Relaxed structures from a DFT study of AlBr3 adsorbed on W(110)

They can include metastable forms and reference structures, such as a clean host or a free molecule. Learned potentials proposed many of the starting structures, and made any amorphous part.

A slab (AlBr3W64), relaxed in rev-vdW-DF2 with the first 32 atoms held:
68
Lattice="10.9878 0 0 -3.6626 10.3594 0 0 0 22.5" pbc="T T F"
W 0 0 6
W 2.747 0 6
W 5.494 0 6
W 8.241 0 6
W -0.916 2.59 6
W 1.831 2.59 6
W 4.578 2.59 6
W 7.325 2.59 6
W -1.831 5.18 6
W 0.916 5.18 6
W 3.663 5.18 6
W 6.41 5.18 6
W -2.747 7.769 6
W 0 7.769 6
W 2.747 7.769 6
W 5.494 7.769 6
W 0.916 1.295 8.243
W 3.663 1.295 8.243
W 6.41 1.295 8.243
W 9.156 1.295 8.243
W 0 3.885 8.243
W 2.747 3.885 8.243
W 5.494 3.885 8.243
W 8.241 3.885 8.243
W -0.916 6.475 8.243
W 1.831 6.475 8.243
W 4.578 6.475 8.243
W 7.325 6.475 8.243
W -1.831 9.064 8.243
W 0.916 9.064 8.243
W 3.663 9.064 8.243
W 6.41 9.064 8.243
W 2.746 0.001 10.484
W 5.49 0.002 10.49
W 10.983 0.006 10.493
W 1.824 2.592 10.493
W 4.576 2.592 10.487
W 7.331 2.583 10.49
W 10.06 2.599 10.503
W -1.823 5.177 10.49
W 0.92 5.18 10.483
W 3.668 5.177 10.486
W 6.415 5.176 10.485
W -0.004 7.772 10.49
W 2.746 7.77 10.495
W 5.498 7.765 10.486
W 8.238 7.771 10.488
W 4.58 10.355 10.483
W 0.93 1.285 12.635
W 6.377 1.277 12.635
W 2.772 3.889 12.648
W 5.478 3.882 12.649
W -0.909 6.511 12.635
W 1.841 6.486 12.641
W 7.322 6.49 12.649
W 6.414 9.04 12.649
W 3.655 9.051 12.641
W 9.132 1.242 12.716
W 3.654 1.289 12.659
W 0.042 3.926 12.716
W 8.227 3.894 12.69
W 4.583 6.471 12.654
W -1.829 9.075 12.659
W 0.91 9.069 12.665
Al 9.528 2.975 14.835
Br 7.603 4.339 15.43
Br 9.239 0.757 15.581
Br 0.537 3.982 15.582

A slab (AlBr3W64), relaxed in rev-vdW-DF2 with the first 32 atoms held:
68
Lattice="10.9878 0 0 -3.6626 10.3594 0 0 0 22.5" pbc="T T F"
W 0 0 6
W 2.747 0 6
W 5.494 0 6
W 8.241 0 6
W -0.916 2.59 6
W 1.831 2.59 6
W 4.578 2.59 6
W 7.325 2.59 6
W -1.831 5.18 6
W 0.916 5.18 6
W 3.663 5.18 6
W 6.41 5.18 6
W -2.747 7.769 6
W 0 7.769 6
W 2.747 7.769 6
W 5.494 7.769 6
W 0.916 1.295 8.243
W 3.663 1.295 8.243
W 6.41 1.295 8.243
W 9.156 1.295 8.243
W 0 3.885 8.243
W 2.747 3.885 8.243
W 5.494 3.885 8.243
W 8.241 3.885 8.243
W -0.916 6.475 8.243
W 1.831 6.475 8.243
W 4.578 6.475 8.243
W 7.325 6.475 8.243
W -1.831 9.064 8.243
W 0.916 9.064 8.243
W 3.663 9.064 8.243
W 6.41 9.064 8.243
W 5.489 0.007 10.492
W 8.237 0.003 10.484
W 1.826 2.591 10.5
W 4.565 2.6 10.503
W 7.317 2.591 10.492
W 10.059 2.583 10.47
W -1.823 5.174 10.492
W 0.926 5.172 10.498
W 3.66 5.185 10.5
W 6.411 5.181 10.479
W -2.744 7.768 10.496
W 0.009 7.764 10.492
W 2.749 7.784 10.471
W 5.494 7.775 10.487
W -0.916 10.358 10.479
W 7.32 10.358 10.487
W 0.881 1.275 12.634
W 6.407 1.298 12.645
W 9.144 1.304 12.649
W 8.277 3.897 12.646
W 4.585 6.513 12.634
W 7.329 6.488 12.648
W 0.917 9.027 12.646
W -1.843 9.056 12.647
W 3.65 9.074 12.649
W 3.621 1.227 12.703
W -0.015 3.872 12.68
W 2.787 3.856 12.732
W 5.544 3.946 12.701
W -0.957 6.504 12.657
W 1.838 6.493 12.68
W 6.396 9.074 12.661
Al 4.252 2.823 14.751
Br 1.363 4.863 14.79
Br 3.693 0.741 15.691
Br 6.008 4.043 15.718

A slab (AlBr3W64), relaxed in rev-vdW-DF2 with the first 32 atoms held:
68
Lattice="10.9878 0 0 -3.6626 10.3594 0 0 0 22.5" pbc="T T F"
W 0 0 6
W 2.747 0 6
W 5.494 0 6
W 8.241 0 6
W -0.916 2.59 6
W 1.831 2.59 6
W 4.578 2.59 6
W 7.325 2.59 6
W -1.831 5.18 6
W 0.916 5.18 6
W 3.663 5.18 6
W 6.41 5.18 6
W -2.747 7.769 6
W 0 7.769 6
W 2.747 7.769 6
W 5.494 7.769 6
W 0.916 1.295 8.243
W 3.663 1.295 8.243
W 6.41 1.295 8.243
W 9.156 1.295 8.243
W 0 3.885 8.243
W 2.747 3.885 8.243
W 5.494 3.885 8.243
W 8.241 3.885 8.243
W -0.916 6.475 8.243
W 1.831 6.475 8.243
W 4.578 6.475 8.243
W 7.325 6.475 8.243
W -1.831 9.064 8.243
W 0.916 9.064 8.243
W 3.663 9.064 8.243
W 6.41 9.064 8.243
W -0.003 0.014 10.475
W 2.744 0 10.485
W 5.49 0.003 10.493
W 1.829 2.591 10.493
W 4.577 2.593 10.485
W 7.332 2.586 10.49
W 10.069 2.59 10.492
W -1.83 5.178 10.521
W 0.914 5.183 10.492
W 3.649 5.178 10.475
W 6.409 5.178 10.493
W -2.745 7.771 10.493
W 0.006 7.764 10.49
W 2.762 7.773 10.472
W 5.502 7.763 10.492
W 4.58 10.344 10.472
W 6.399 1.291 12.645
W 2.79 3.853 12.65
W 0.916 9.075 12.645
W 3.619 9.095 12.632
W 0.96 1.265 12.65
W 3.656 1.3 12.673
W 9.157 1.262 12.667
W 0.043 3.854 12.706
W 5.487 3.862 12.651
W 8.176 3.879 12.702
W -0.932 6.537 12.702
W 1.863 6.485 12.668
W 4.546 6.465 12.667
W 7.352 6.456 12.71
W -1.812 9.078 12.651
W 6.408 9.098 12.667
Br 9.52 2.741 14.842
Br 0.588 5.651 14.843
Br 5.904 7.479 14.783
Al 8.548 5.609 14.942
